Relaxed structures: Pmmn CuTe(001) on I41md TaP(001)

6 cells of CuTe(001) on 7 of TaP(001), with [2-10] along [2-10]; the film is strained by +2.9% and −2.0% in the plane and −0.9% along its normal. The learned potential PET-MAD placed the film on the substrate, for up to three pairs of terminations. DFT then relaxed up to 6 Å on each side of the interface, with the rest of the substrate held and the rest of the film rigid, and the same atoms of each slab alone.

The interface (24 Cu, 35 P, 35 Ta and 24 Te atoms), relaxed in r2SCAN+rVV10:
118
Lattice="3.3177 6.6354 0 -9.9531 3.3177 0 0 0 38.4" pbc="T T F"
P -1.655 1.647 6.527
P -8.29 4.965 6.527
P -4.973 4.965 6.527
P -1.655 4.965 6.527
P 1.663 4.965 6.527
P -4.973 8.282 6.527
P -1.655 8.282 6.527
Ta -6.629 3.304 7.442
Ta -3.311 3.304 7.442
Ta 0.007 3.305 7.442
Ta -6.629 6.622 7.442
Ta -3.311 6.622 7.442
Ta 0.007 6.622 7.442
Ta -6.629 9.94 7.442
P -3.315 1.648 9.381
P 0.003 1.648 9.381
P -6.633 4.966 9.381
P -3.315 4.966 9.381
P 0.003 4.966 9.381
P -6.633 8.284 9.381
P -3.315 8.284 9.381
Ta -8.293 3.307 10.348
Ta -4.976 3.307 10.348
Ta -1.658 3.307 10.348
Ta -8.293 6.625 10.348
Ta -4.976 6.625 10.348
Ta -1.658 6.625 10.348
Ta 1.66 6.625 10.348
P 0 0 12.223
P -6.635 3.318 12.223
P -3.318 3.318 12.223
P 0 3.318 12.223
P -6.635 6.635 12.223
P -3.318 6.635 12.223
P 0 6.635 12.223
Ta -4.977 1.659 13.166
Ta -1.659 1.659 13.166
Ta -8.294 4.976 13.166
Ta -4.976 4.976 13.166
Ta -1.659 4.976 13.166
Ta 1.659 4.976 13.166
Ta -4.976 8.294 13.166
P -1.668 6.63 15.045
P 1.679 6.64 15.045
P -8.282 3.34 15.065
P -4.976 3.336 15.063
P -1.653 3.319 15.064
P -8.29 6.62 15.066
P -4.986 6.613 15.064
Ta -3.294 1.657 15.975
Ta -0.011 4.982 15.98
Ta -6.615 8.296 15.968
Ta -3.331 8.29 15.963
Ta 0.019 1.655 16.058
Ta -6.635 4.978 16.104
Ta -3.328 4.979 16.057
P -4.966 1.685 17.764
P 1.664 4.967 17.785
P -1.664 1.642 17.902
P -1.637 4.985 17.901
P -4.978 8.294 17.861
P -8.29 4.966 18.03
P -4.975 5.002 18.023
Ta -0.005 6.635 18.709
Ta -3.308 3.309 18.791
Ta 0.007 3.334 18.802
Ta -6.598 3.19 18.915
Ta 3.251 6.518 18.935
Ta -3.225 6.749 18.915
Ta -6.661 6.769 18.955
Te -4.677 1.672 20.637
Te 1.314 5.039 20.684
Te -4.966 8.405 20.872
Te -0.659 1.837 21.126
Te -2.875 4.949 21.101
Te -6.565 5 21.135
Cu -8.608 4.093 22.373
Cu -4.768 4.585 22.937
Cu -2.32 1.342 23.138
Cu -4.846 1.905 23.073
Cu -1.447 4.326 23.141
Cu 1.098 5.289 23.14
Cu -3.162 6.52 23.192
Cu -7.707 6.389 23.394
Cu -6.341 8.468 23.364
Cu -3.932 8.954 23.469
Cu -0.049 2.307 23.729
Cu -0.776 6.494 24.123
Te -3.356 3.214 24.586
Te -5.419 6.435 24.659
Te -8.005 4.291 24.929
Te 2.354 6.715 24.968
Te 0 4.356 25.279
Te -2.58 7.786 25.357
Te -0.599 2.03 28.263
Te -5.575 3.688 28.263
Te -2.81 5.347 28.263
Te -7.787 7.006 28.263
Te -0.046 7.006 28.263
Te -5.022 8.665 28.263
Cu -4.457 2.036 29.914
Cu -9.434 3.695 29.914
Cu -1.693 3.695 29.914
Cu -6.669 5.354 29.914
Cu 1.072 5.354 29.914
Cu -3.905 7.013 29.914
Cu -1.977 1.201 30.417
Cu -6.953 2.86 30.417
Cu 0.788 2.86 30.417
Cu -4.188 4.519 30.417
Cu -1.424 6.178 30.417
Cu -6.4 7.837 30.417
Te -3.087 2.858 32.077
Te -8.064 4.517 32.077
Te -0.322 4.517 32.077
Te -5.299 6.176 32.077
Te 2.442 6.176 32.077
Te -2.534 7.835 32.077

The strained slab of Pmmn CuTe(001) alone (24 Cu and 24 Te atoms), relaxed in r2SCAN+rVV10:
48
Lattice="3.3177 6.6354 0 -9.9531 3.3177 0 0 0 24" pbc="T T F"
Te -0.632 2.074 6.611
Te -5.609 3.734 6.608
Te -2.845 5.39 6.613
Te -7.822 7.049 6.608
Te -0.08 7.05 6.605
Te -5.056 8.708 6.612
Cu -4.505 2.073 8.256
Cu -9.48 3.733 8.259
Cu -1.735 3.733 8.261
Cu -6.718 5.391 8.259
Cu 1.025 5.39 8.257
Cu -3.947 7.051 8.261
Cu -2.025 1.241 8.772
Cu -6.986 2.905 8.776
Cu 0.755 2.905 8.776
Cu -4.234 4.56 8.775
Cu -1.454 6.223 8.775
Cu -6.44 7.879 8.773
Te -3.124 2.903 10.413
Te -8.1 4.559 10.415
Te -0.356 4.56 10.415
Te -5.334 6.223 10.414
Te 2.408 6.223 10.412
Te -2.567 7.878 10.416
Te -0.644 2.075 13.542
Te -5.621 3.734 13.542
Te -2.856 5.393 13.542
Te -7.832 7.052 13.542
Te -0.091 7.052 13.542
Te -5.068 8.711 13.542
Cu -4.503 2.082 15.193
Cu -9.48 3.741 15.193
Cu -1.738 3.741 15.193
Cu -6.715 5.4 15.193
Cu 1.026 5.4 15.193
Cu -3.95 7.059 15.193
Cu -2.022 1.247 15.696
Cu -6.999 2.906 15.696
Cu 0.743 2.906 15.696
Cu -4.234 4.565 15.696
Cu -1.469 6.224 15.696
Cu -6.446 7.883 15.696
Te -3.133 2.904 17.357
Te -8.109 4.563 17.357
Te -0.368 4.563 17.357
Te -5.344 6.222 17.357
Te 2.397 6.222 17.357
Te -2.58 7.881 17.357
